Relaxed crystal structures

Tm4Ni3Ga (Pmm2), relaxed in r2SCAN:
{"group": "Pmm2", "cell": {"a": 3.648, "b": 4.247, "c": 10.118}, "sites": [["Tm", "1a", 0, 0, 0], ["Tm", "1b", 0, 0.5, 0.2982], ["Tm", "1c", 0.5, 0, 0.5087], ["Tm", "1d", 0.5, 0.5, 0.7735], ["Ni", "1a", 0, 0, 0.713], ["Ni", "1b", 0, 0.5, 0.5724], ["Ni", "1c", 0.5, 0, 0.2169], ["Ga", "1d", 0.5, 0.5, 0.0745]]}

Dy4Ni3Ge (Pmm2), relaxed in r2SCAN:
{"group": "Pmm2", "cell": {"a": 3.907, "b": 4.08, "c": 10.285}, "sites": [["Dy", "1a", 0, 0, 0], ["Dy", "1b", 0, 0.5, 0.2873], ["Dy", "1c", 0.5, 0, 0.5014], ["Dy", "1d", 0.5, 0.5, 0.7747], ["Ni", "1a", 0, 0, 0.7084], ["Ni", "1b", 0, 0.5, 0.5744], ["Ni", "1c", 0.5, 0, 0.2166], ["Ge", "1d", 0.5, 0.5, 0.0698]]}

Nd4Ni3Ga (Pmm2), relaxed in r2SCAN:
{"group": "Pmm2", "cell": {"a": 3.917, "b": 4.405, "c": 10.604}, "sites": [["Nd", "1a", 0, 0, 0], ["Nd", "1b", 0, 0.5, 0.2939], ["Nd", "1c", 0.5, 0, 0.5045], ["Nd", "1d", 0.5, 0.5, 0.768], ["Ni", "1a", 0, 0, 0.6978], ["Ni", "1b", 0, 0.5, 0.5719], ["Ni", "1c", 0.5, 0, 0.2058], ["Ga", "1d", 0.5, 0.5, 0.0761]]}

Pr4Ni3Zn (Pmm2), relaxed in r2SCAN:
{"group": "Pmm2", "cell": {"a": 3.91, "b": 4.435, "c": 10.734}, "sites": [["Pr", "1a", 0, 0, 0], ["Pr", "1b", 0, 0.5, 0.2925], ["Pr", "1c", 0.5, 0, 0.5067], ["Pr", "1d", 0.5, 0.5, 0.7698], ["Ni", "1a", 0, 0, 0.7014], ["Ni", "1b", 0, 0.5, 0.5725], ["Ni", "1c", 0.5, 0, 0.2045], ["Zn", "1d", 0.5, 0.5, 0.0787]]}

Ni3Cu4Zn (C2/m), relaxed in r2SCAN:
{"group": "C2/m", "cell": {"a": 16.433, "b": 2.524, "c": 4.33, "beta": 94.83}, "sites": [["Ni", "2a", 0, 0, 0], ["Ni", "4i", 0.377, 0, 0.125], ["Cu", "4i", 0.1266, 0, 0.3716], ["Cu", "4i", 0.2484, 0, 0.7528], ["Zn", "2d", 0, 0.5, 0.5]]}
